Relaxed point defects in MgHf5N6 (C2/m)

Each is one defect in a periodic cell, named by the atoms that it adds and removes. Nearby atoms may have rearranged, and its site needn't be the most stable one. Unless it was free, the lattice is the bulk crystal's, which may come from another functional.

Os in place of one Mg atom (Hf30Mg5N36Os), relaxed in r2SCAN:
72
Lattice="-3.683 0 10.3889 4.5778 -4.7743 10.3823 9.1556 0 20.7646" pbc="T T T"
Hf 0.915 -1.58 5.203
Hf 2.736 -1.535 7.78
N 3.672 -3.188 9.073
N 0.924 -1.576 9.097
Hf -0.924 -1.583 10.386
N 2.737 -1.58 11.68
Hf 3.652 -3.217 12.983
Hf 0.911 -1.553 12.98
N 4.555 -4.772 14.297
N 1.845 -3.199 14.279
N -0.927 -1.568 14.277
N 4.589 -1.583 14.274
Mg 2.74 -4.772 15.578
Hf 5.493 -3.191 15.586
Hf 2.74 -1.573 15.578
N 6.445 -4.773 16.84
N 3.635 -3.199 16.877
N 0.89 -1.583 16.882
N 6.407 -1.568 16.879
Hf 4.594 -4.772 18.167
Hf 1.827 -3.217 18.173
Hf 7.314 -3.236 18.162
Hf 4.569 -1.553 18.176
N 2.724 -4.773 19.488
N 8.22 -4.772 19.507
N 5.502 -3.195 19.48
N 2.742 -1.58 19.476
N 8.25 -1.581 19.456
Os 0.899 -4.771 20.772
Mg 6.406 -4.772 20.771
Hf 3.653 -3.188 20.768
Hf 0.898 -1.585 20.773
Hf 6.404 -1.583 20.77
N 4.589 -4.772 22.037
N 1.808 -3.189 22.083
N 7.315 -3.191 22.062
N 4.556 -1.576 22.059
Hf 2.738 -4.773 23.369
Hf 8.236 -4.772 23.361
Hf 5.489 -3.218 23.362
Hf 8.23 -1.554 23.365
Hf 2.743 -1.534 23.376
N 6.371 -4.772 24.698
N 3.651 -3.202 24.659
N 9.167 -3.188 24.657
N 6.422 -1.572 24.662
Mg 4.568 -4.772 25.959
Mg 10.067 -4.772 25.962
Hf 7.318 -3.198 25.96
Hf 4.564 -1.58 25.953
N 8.265 -4.772 27.223
N 5.468 -3.187 27.264
N 10.984 -3.202 27.261
N 8.213 -1.572 27.259
Hf 6.4 -4.772 28.559
Hf 11.897 -4.773 28.552
Hf 9.147 -3.218 28.558
Hf 6.405 -1.554 28.555
N 10.046 -4.772 29.884
N 7.32 -3.191 29.859
Mg 8.229 -4.772 31.15
Hf 5.476 -3.185 31.155
Hf 10.982 -3.188 31.152
N 6.415 -4.772 32.414
N 11.911 -4.773 32.433
N 9.134 -3.195 32.441
N 6.385 -1.581 32.464
Hf 10.042 -4.772 33.754
Hf 7.321 -3.236 33.758
N 8.19 -4.773 35.081
Hf 9.142 -3.191 36.335
N 10.08 -4.772 37.624

Os in place of one Hf atom (Hf29Mg6N36Os), relaxed in r2SCAN:
72
Lattice="-3.683 0 10.3889 4.5778 -4.7743 10.3823 9.1556 0 20.7646" pbc="T T T"
N -0.043 0 3.912
Hf 0.934 -1.57 5.216
Mg -1.832 0 5.188
N 1.859 0 6.448
Hf 2.75 -1.548 7.781
Hf -0.008 0 7.8
N 3.67 -3.185 9.096
N 0.922 -1.577 9.088
N -1.884 0 9.122
N 3.63 0 9.133
Hf -0.936 -1.578 10.393
Hf 4.577 -1.573 10.389
Mg 1.839 0 10.402
N 2.725 -1.589 11.676
N 0.032 0 11.653
Hf 3.657 -3.183 12.98
Hf 0.908 -1.539 12.976
Hf -1.851 0 12.981
Os 3.657 0 12.98
N 1.844 -3.182 14.268
N -0.917 -1.58 14.274
N 4.59 -1.589 14.283
N 1.808 0 14.298
Hf 5.512 -3.204 15.598
Hf 2.737 -1.573 15.57
Mg -0.02 0 15.583
Mg 5.475 0 15.557
N 3.684 0 16.826
N 3.644 -3.185 16.863
N 0.9 -1.573 16.869
N 6.392 -1.577 16.871
Hf 1.816 -3.231 18.174
Hf 7.328 -3.226 18.164
Hf 4.564 -1.548 18.178
Hf 1.816 0 18.174
Hf 7.323 0 18.159
N 5.5 -3.197 19.47
N 2.731 -1.573 19.479
N 8.248 -1.589 19.478
N 5.455 0 19.511
Hf 6.38 -1.57 20.743
Hf 3.642 -3.196 20.776
Hf 9.155 -3.201 20.771
Mg 3.651 0 20.765
Mg 9.146 0 20.771
N 1.823 0 22.05
N 7.357 0 22.047
N 1.787 -3.182 22.08
N 7.302 -3.185 22.058
N 4.548 -1.58 22.074
Hf 5.486 -3.235 23.359
Hf 8.235 -1.592 23.362
Hf 2.723 -1.539 23.372
Hf 5.482 0 23.367
N 3.66 -3.194 24.656
N 9.167 -3.185 24.665
N 6.422 -1.592 24.651
N 3.599 0 24.695
Hf 7.315 -3.201 25.953
Hf 4.567 -1.578 25.955
N 8.222 -1.589 27.245
N 5.515 0 27.226
N 5.478 -3.201 27.251
N 10.97 -3.197 27.253
Hf 9.141 -3.226 28.56
Hf 6.393 -1.543 28.556
N 7.309 -3.201 29.861
Hf 10.957 -3.204 31.126
N 9.126 -3.194 32.456
N 6.365 -1.592 32.462
Hf 7.3 -3.235 33.754
Hf 9.145 -3.196 36.337

Os in place of one N atom (Hf30Mg6N35Os), relaxed in r2SCAN:
72
Lattice="-3.683 0 10.3889 4.5778 -4.7743 10.3823 9.1556 0 20.7646" pbc="T T T"
N -0.045 -0.013 3.996
Mg -1.843 -0.005 5.225
Hf 2.734 -1.552 7.781
N 3.632 -3.191 9.029
N 0.92 -1.573 9.089
N -1.849 -0.032 9.072
Hf 4.514 -1.461 10.317
Hf 1.841 -3.176 10.404
Hf -0.922 -1.551 10.41
N 2.701 -1.525 11.679
N 0.071 0 11.665
Hf 0.927 -1.556 12.992
Hf 3.541 -3.191 13.116
Hf -1.755 -0.094 13.123
N 4.578 -1.546 14.324
N 1.788 -3.2 14.352
N -0.891 -1.616 14.354
Hf -0.012 -3.187 15.607
Hf 5.486 -3.191 15.58
Hf 2.735 -1.562 15.601
N 6.438 -4.774 16.837
N 3.638 -3.188 16.888
N 0.89 -1.571 16.899
N 6.404 -1.563 16.857
Hf 7.326 -3.207 18.139
Hf 4.58 -1.539 18.15
Hf 4.575 -4.768 18.169
Hf 1.83 -3.21 18.205
N 5.555 -3.185 19.432
N 8.227 -1.62 19.397
N 2.77 -1.529 19.427
N 8.208 -4.718 19.456
Mg 9.023 -0.228 20.559
Hf 3.798 -3.161 20.69
Mg 6.408 -4.767 20.773
Hf 9.161 -3.179 20.779
Hf 6.405 -1.573 20.768
Os 1.728 -3.355 21.954
N 7.291 -0.024 22.041
N 7.323 -3.171 22.068
N 4.6 -1.554 22.076
Hf 8.227 -4.765 23.368
Hf 5.507 -3.224 23.37
Hf 2.718 -1.555 23.375
Hf 8.263 -1.516 23.366
N 6.377 -4.768 24.708
N 3.696 -3.191 24.71
N 9.168 -3.188 24.659
N 6.416 -1.569 24.663
N 3.628 -0.008 24.687
Mg 4.584 -4.768 25.987
Mg 10.066 -4.771 25.951
Hf 7.323 -3.184 25.951
Hf 4.574 -1.589 25.965
Hf 10.059 -1.595 25.992
N 8.262 -4.752 27.236
N 5.483 -3.191 27.248
N 5.508 0 27.25
N 10.964 -3.204 27.26
N 8.224 -1.577 27.261
Hf 6.407 -4.764 28.538
Hf 11.883 -4.754 28.522
Hf 6.425 -1.565 28.528
Hf 9.152 -3.21 28.565
N 10.051 -4.76 29.878
N 7.326 -3.182 29.853
Mg 8.228 -4.77 31.156
N 6.415 -4.735 32.435
N 6.386 -1.643 32.448
N 9.137 -3.19 32.456
Hf 10.066 -4.764 33.756
Hf 7.316 -3.196 33.757
